Crystal record: Au2Rh2Ge2Se5S3 (Cm)

This crystal was built from AgRhGeS4 (Imma; itself a constructed crystal) by replacing Ag by Au, then replacing 62.5% of the S by Se in an ordered pattern.

How was it computed?
VASP relaxed the cell in HSE06, with PBE PAW potentials (S, Ge_d, Se, Rh_pv, Au), a 500 eV cutoff, Gaussian smearing of 0.02 eV, 25% exact exchange screened at 0.2 1/Å, and energies, forces and stresses corrected to twice the k-points along each axis by r2SCAN's change. A copy was also relaxed with r2SCAN (VASP).

Computing times, on virtual CPUs of a shared AMD EPYC server
Method | k-points | One run
HSE06 (VASP) | 2×2×2 | not given
r2SCAN (VASP) | 5×5×5 | not given
TASK (GPAW) | 5×5×5 | 10 min on 8 CPUs
HSE12s (VASP) | 2×2×2 | not given
G0W0@r2SCAN (VASP) | 3×3×3 | not given
evGW0@r2SCAN (VASP) | 2×2×2 | not given
One run is the wall time to compute the 14-atom cell from scratch, at fixed geometry with those k-points, plus any analysis of its bands, orbitals and charges, which differs between methods. Semilocal runs correct the energies, forces and stresses of HSE06 (VASP) and HSE12s (VASP) for a coarse k-mesh, and a single run's time leaves them out.

The formation energy's elemental references include the S8 molecule. The HSE06 k-mesh is coarse, which can put its gap about 0.05 eV off.

Where are the atoms?
data_Au2Rh2Ge2Se5S3
_symmetry_space_group_name_H-M 'Cm'
_symmetry_Int_Tables_number 8
_cell_length_a 12.62
_cell_length_b 7.371
_cell_length_c 7.428
_cell_angle_alpha 90
_cell_angle_beta 125.23
_cell_angle_gamma 90
loop_
_atom_site_label
_atom_site_fract_x
_atom_site_fract_y
_atom_site_fract_z
Se1 0.0068 0.265 0.7596
Se2 0.4893 0.2407 0.2414
Se3 0.7369 0 0.7701
S1 0.2641 0 0.2261
S2 0.7284 0 0.181
S3 0.2664 0 0.817
Ge1 0.4947 0 0.4937
Ge2 0.4974 0 0.0047
Rh1 0.2476 0.2485 0.0006
Au1 0.1783 0 0.4381
Au2 0.8464 0 0.5661

What is known of its stability?
At 0 K, the machine-learned potential MACE-MPA-0 finds no imaginary vibration at the zone centre. Its HSE06 energy of mixing from AuRhGeS4 and AuRhGeSe4 in the Imma structure is +11 meV/atom.

What does the calculation predict?
Band gap (eV): HSE06 gives 0.90, r2SCAN gives 0.34
Formation energy (eV/atom): HSE06 gives −0.393, r2SCAN gives −0.358
Volume per atom (Å³): HSE06 gives 20.16, r2SCAN gives 20.40

The self-consistent evGW0@r2SCAN in the program VASP gives a band gap of 0.84 eV. PBEsol in the program GPAW disagrees on the band gap, giving 0.10 eV.